Relaxed structures from a DFT study of ZnCl adsorbed on W(110)

They can include metastable forms and reference structures, such as a clean host or a free molecule. Learned potentials proposed many of the starting structures, and made any amorphous part.

A slab (ClW64Zn), relaxed in rev-vdW-DF2 with the first 32 atoms held:
66
Lattice="10.9878 0 0 -3.6626 10.3594 0 0 0 25" pbc="T T F"
W 0 0 6
W 2.747 0 6
W 5.494 0 6
W 8.241 0 6
W -0.916 2.59 6
W 1.831 2.59 6
W 4.578 2.59 6
W 7.325 2.59 6
W -1.831 5.18 6
W 0.916 5.18 6
W 3.663 5.18 6
W 6.41 5.18 6
W -2.747 7.769 6
W 0 7.769 6
W 2.747 7.769 6
W 5.494 7.769 6
W 0.916 1.295 8.243
W 3.663 1.295 8.243
W 6.41 1.295 8.243
W 9.156 1.295 8.243
W 0 3.885 8.243
W 2.747 3.885 8.243
W 5.494 3.885 8.243
W 8.241 3.885 8.243
W -0.916 6.475 8.243
W 1.831 6.475 8.243
W 4.578 6.475 8.243
W 7.325 6.475 8.243
W -1.831 9.064 8.243
W 0.916 9.064 8.243
W 3.663 9.064 8.243
W 6.41 9.064 8.243
W 2.741 -0.001 10.488
W 8.243 0 10.49
W 10.97 0.013 10.501
W -0.915 2.587 10.49
W 1.832 2.589 10.486
W 4.573 2.589 10.484
W 7.337 2.582 10.498
W -1.824 5.187 10.474
W 0.92 5.179 10.49
W 3.671 5.173 10.496
W 6.408 5.185 10.484
W -2.748 7.775 10.488
W -0.001 7.77 10.493
W 2.749 7.766 10.49
W 5.495 7.769 10.486
W 1.827 10.35 10.474
W 6.369 1.232 12.618
W 0.02 3.906 12.647
W 8.287 3.944 12.618
W 3.649 9.039 12.647
W 0.914 1.307 12.653
W 3.643 1.293 12.652
W 2.761 3.884 12.663
W 5.496 3.883 12.71
W -0.906 6.488 12.657
W 1.831 6.475 12.668
W 4.584 6.461 12.663
W 7.32 6.494 12.652
W -1.835 9.067 12.661
W 0.906 9.051 12.657
W 6.397 9.062 12.653
W 9.164 1.29 12.782
Zn 6.897 2.893 14.749
Cl 8.827 1.528 15.269

A slab (ClW64Zn), relaxed in rev-vdW-DF2 with the first 32 atoms held:
66
Lattice="10.9878 0 0 -3.6626 10.3594 0 0 0 25" pbc="T T F"
W 0 0 6
W 2.747 0 6
W 5.494 0 6
W 8.241 0 6
W -0.916 2.59 6
W 1.831 2.59 6
W 4.578 2.59 6
W 7.325 2.59 6
W -1.831 5.18 6
W 0.916 5.18 6
W 3.663 5.18 6
W 6.41 5.18 6
W -2.747 7.769 6
W 0 7.769 6
W 2.747 7.769 6
W 5.494 7.769 6
W 0.916 1.295 8.243
W 3.663 1.295 8.243
W 6.41 1.295 8.243
W 9.156 1.295 8.243
W 0 3.885 8.243
W 2.747 3.885 8.243
W 5.494 3.885 8.243
W 8.241 3.885 8.243
W -0.916 6.475 8.243
W 1.831 6.475 8.243
W 4.578 6.475 8.243
W 7.325 6.475 8.243
W -1.831 9.064 8.243
W 0.916 9.064 8.243
W 3.663 9.064 8.243
W 6.41 9.064 8.243
W 8.241 -0.001 10.486
W 10.982 -0.001 10.484
W -0.907 2.584 10.496
W 1.83 2.595 10.484
W 4.585 2.597 10.474
W 7.329 2.589 10.49
W -1.829 5.176 10.49
W 0.916 5.18 10.486
W 3.661 5.185 10.488
W 6.408 5.181 10.494
W 0.002 7.769 10.49
W 2.729 7.782 10.501
W 5.488 7.769 10.488
W 8.236 7.76 10.474
W -0.904 10.351 10.498
W 1.832 10.357 10.49
W 6.429 1.316 12.647
W 3.709 1.354 12.618
W -0.929 6.449 12.647
W -1.871 9.001 12.618
W 0.917 1.294 12.709
W 9.17 1.294 12.662
W 0.005 3.872 12.663
W 2.741 3.904 12.652
W 5.503 3.898 12.656
W 8.24 3.885 12.667
W 1.819 6.472 12.653
W 4.574 6.477 12.661
W 7.316 6.462 12.656
W 3.661 9.077 12.653
W 6.389 9.063 12.652
W 0.923 9.059 12.783
Zn 2.313 0.307 14.751
Cl 0.578 9.303 15.268

A slab (ClW64Zn), relaxed in rev-vdW-DF2 with the first 32 atoms held:
66
Lattice="10.9878 0 0 -3.6626 10.3594 0 0 0 25" pbc="T T F"
W 0 0 6
W 2.747 0 6
W 5.494 0 6
W 8.241 0 6
W -0.916 2.59 6
W 1.831 2.59 6
W 4.578 2.59 6
W 7.325 2.59 6
W -1.831 5.18 6
W 0.916 5.18 6
W 3.663 5.18 6
W 6.41 5.18 6
W -2.747 7.769 6
W 0 7.769 6
W 2.747 7.769 6
W 5.494 7.769 6
W 0.916 1.295 8.243
W 3.663 1.295 8.243
W 6.41 1.295 8.243
W 9.156 1.295 8.243
W 0 3.885 8.243
W 2.747 3.885 8.243
W 5.494 3.885 8.243
W 8.241 3.885 8.243
W -0.916 6.475 8.243
W 1.831 6.475 8.243
W 4.578 6.475 8.243
W 7.325 6.475 8.243
W -1.831 9.064 8.243
W 0.916 9.064 8.243
W 3.663 9.064 8.243
W 6.41 9.064 8.243
W 0.003 0.007 10.477
W 2.75 0.001 10.489
W 8.24 0.001 10.49
W -0.917 2.592 10.489
W 1.832 2.589 10.489
W 4.579 2.587 10.489
W 7.326 2.589 10.491
W 0.913 5.18 10.489
W 3.657 5.175 10.477
W 6.411 5.174 10.486
W 9.153 5.182 10.492
W -2.741 7.77 10.486
W 0.001 7.769 10.491
W 2.746 7.77 10.49
W 5.495 7.769 10.491
W 1.835 10.357 10.493
W 0.91 1.289 12.647
W 2.75 3.892 12.647
W 3.662 1.295 12.656
W 6.409 1.295 12.66
W 9.152 1.294 12.66
W 0.002 3.883 12.657
W 5.504 3.883 12.656
W 8.242 3.889 12.661
W -0.92 6.472 12.661
W 1.831 6.48 12.66
W 4.561 6.464 12.659
W 7.324 6.475 12.685
W -1.826 9.056 12.656
W 0.916 9.065 12.66
W 3.666 9.062 12.674
W 6.414 9.084 12.658
Zn 5.883 7.495 14.84
Cl 5.643 7.682 16.942

A slab (ClW64Zn), relaxed in rev-vdW-DF2 with the first 32 atoms held:
66
Lattice="10.9878 0 0 -3.6626 10.3594 0 0 0 25" pbc="T T F"
W 0 0 6
W 2.747 0 6
W 5.494 0 6
W 8.241 0 6
W -0.916 2.59 6
W 1.831 2.59 6
W 4.578 2.59 6
W 7.325 2.59 6
W -1.831 5.18 6
W 0.916 5.18 6
W 3.663 5.18 6
W 6.41 5.18 6
W -2.747 7.769 6
W 0 7.769 6
W 2.747 7.769 6
W 5.494 7.769 6
W 0.916 1.295 8.243
W 3.663 1.295 8.243
W 6.41 1.295 8.243
W 9.156 1.295 8.243
W 0 3.885 8.243
W 2.747 3.885 8.243
W 5.494 3.885 8.243
W 8.241 3.885 8.243
W -0.916 6.475 8.243
W 1.831 6.475 8.243
W 4.578 6.475 8.243
W 7.325 6.475 8.243
W -1.831 9.064 8.243
W 0.916 9.064 8.243
W 3.663 9.064 8.243
W 6.41 9.064 8.243
W 5.483 0.008 10.496
W 8.232 0.004 10.489
W 10.981 0 10.488
W -0.914 2.589 10.487
W 1.842 2.582 10.495
W 4.576 2.587 10.488
W 7.324 2.593 10.494
W -1.824 5.177 10.489
W 0.923 5.173 10.489
W 3.666 5.18 10.493
W 6.422 5.197 10.46
W -2.744 7.774 10.489
W 0.003 7.763 10.488
W 2.746 7.771 10.487
W 5.489 7.775 10.489
W -0.919 10.354 10.486
W 0.885 1.284 12.646
W 7.318 6.465 12.644
W -1.853 9.034 12.633
W 0.916 9.032 12.647
W 3.624 1.24 12.732
W 6.421 1.309 12.667
W 9.153 1.293 12.658
W 0.013 3.882 12.664
W 2.756 3.9 12.668
W 5.524 3.926 12.664
W 8.255 3.882 12.663
W -0.916 6.459 12.658
W 1.831 6.471 12.658
W 4.571 6.487 12.662
W 3.656 9.075 12.663
W 6.395 9.059 12.658
Zn 4.721 2.822 14.781
Cl 3.442 0.943 15.285
